Relaxed surfaces of BiBaSr2IBr2 (P4/mmm)

Miller indices refer to the conventional cell with roughly a = 6.6 Å, c = 6.8 Å. A slab's termination, or an adsorbate's site, needn't be the most stable one. Unless it was free, the lattice is the bulk crystal's, which may come from another functional.

A (001) slab (2 Ba, 2 Bi, 4 Br, 2 I and 4 Sr atoms), relaxed in r2SCAN with the first 7 atoms held:
14
Lattice="6.6763 0 0 0 6.6763 0 0 0 25.8781" pbc="T T F"
Ba 0 0 11.259
Br 3.338 0 11.259
Br 0 3.338 11.259
Bi 0 0 14.619
Sr 3.338 0 14.619
Sr 0 3.338 14.619
I 3.338 3.338 14.619
I 3.338 3.338 7.681
Bi 0 0 7.794
Sr 3.338 0 8.102
Sr 0 3.338 8.102
Br 3.338 0 17.758
Br 0 3.338 17.758
Ba 0 0 17.929

A (001) slab (4 Ba, 4 Bi, 8 Br, 4 I and 8 Sr atoms), relaxed in r2SCAN:
28
Lattice="6.6763 0 0 0 13.3525 0 0 0 29.2374" pbc="T T F"
Ba 0 13.051 7.843
Br 3.338 0.121 7.996
Br 0 10.054 8.1
Bi 0 0.078 11.135
Sr 0 9.927 11.117
Sr 3.338 0.019 11.159
Bi 0 6.615 11.191
I 3.338 3.354 11.36
I 3.338 10.041 11.473
Sr 3.338 6.698 11.576
Sr 0 3.401 11.66
Br 3.338 0.032 14.484
Br 0 10.023 14.484
Ba 0 0.009 14.589
Ba 0 6.686 14.648
Br 0 3.346 14.753
Br 3.338 6.708 14.754
Sr 0 10.077 17.577
Sr 3.338 0.022 17.661
I 3.338 3.365 17.764
I 3.338 10.031 17.877
Bi 0 13.291 18.046
Sr 0 3.251 18.12
Sr 3.338 6.696 18.078
Bi 0 6.755 18.102
Br 0 3.377 21.137
Br 3.338 6.797 21.242
Ba 0 6.375 21.394

A (100) slab (2 Ba, 2 Bi, 4 Br, 2 I and 4 Sr atoms), relaxed in r2SCAN with the first 7 atoms held:
14
Lattice="6.6763 0 0 0 6.7187 0 0 0 25.8144" pbc="T T F"
Sr 0 0 11.238
I 3.338 0 11.238
Br 0 3.359 11.238
Bi 0 0 14.576
Sr 3.338 0 14.576
Ba 0 3.359 14.576
Br 3.338 3.359 14.576
Br 3.338 3.359 7.669
Bi 0 0 7.866
Sr 3.338 0 7.93
Ba 0 3.359 7.998
Sr 0 0 17.778
Br 0 3.359 17.847
I 3.338 0 17.965

A (102) slab (4 Ba, 4 Bi, 8 Br, 4 I and 8 Sr atoms), relaxed in r2SCAN with the first 14 atoms held:
28
Lattice="6.6763 0 0 0 14.9476 0 0 0 29.3039" pbc="T T F"
Sr 0 6.002 12.401
I 3.338 6.002 12.401
Br 0 13.476 12.401
Bi 0 3.02 13.902
Sr 3.338 3.02 13.902
Ba 0 10.494 13.902
Br 3.338 10.494 13.902
Sr 0 0.038 15.402
I 3.338 0.038 15.402
Br 0 7.512 15.402
Ba 0 4.53 16.903
Br 3.338 4.53 16.903
Bi 0 12.004 16.903
Sr 3.338 12.004 16.903
Bi 0 14.801 7.819
Sr 3.338 14.898 8.084
I 3.338 11.763 9.189
Sr 0 11.985 9.524
Ba 0 1.327 10.834
Bi 0 8.868 10.804
Br 3.338 1.649 10.888
Sr 3.338 9.08 11.109
Br 0 1.477 18.151
I 3.338 8.843 18.206
Sr 0 9.218 18.383
Br 3.338 13.517 19.613
Ba 0 13.546 19.879
Br 0 10.581 20.99

A (101) slab (3 Ba, 3 Bi, 6 Br, 3 I and 6 Sr atoms), relaxed in r2SCAN with the first 10 atoms held:
21
Lattice="6.6763 0 0 0 9.4717 0 0 0 30.0073" pbc="T T F"
Br 0 0.03 12.636
Bi 0 4.766 12.636
Sr 3.338 4.766 12.636
Sr 0 2.413 15.004
I 3.338 2.413 15.004
Ba 0 7.149 15.004
Br 3.338 7.149 15.004
Bi 0 0.06 17.372
Sr 3.338 0.06 17.372
Br 0 4.796 17.372
Bi 0 9.338 7.842
Sr 3.338 0.057 8.063
I 3.338 6.898 10.113
Ba 0 2.272 10.215
Br 3.338 2.439 10.228
Sr 0 7.339 10.408
Br 3.338 2.266 19.537
I 3.338 6.905 19.555
Sr 0 7.243 19.579
Ba 0 2.302 19.817
Br 0 9.28 21.709
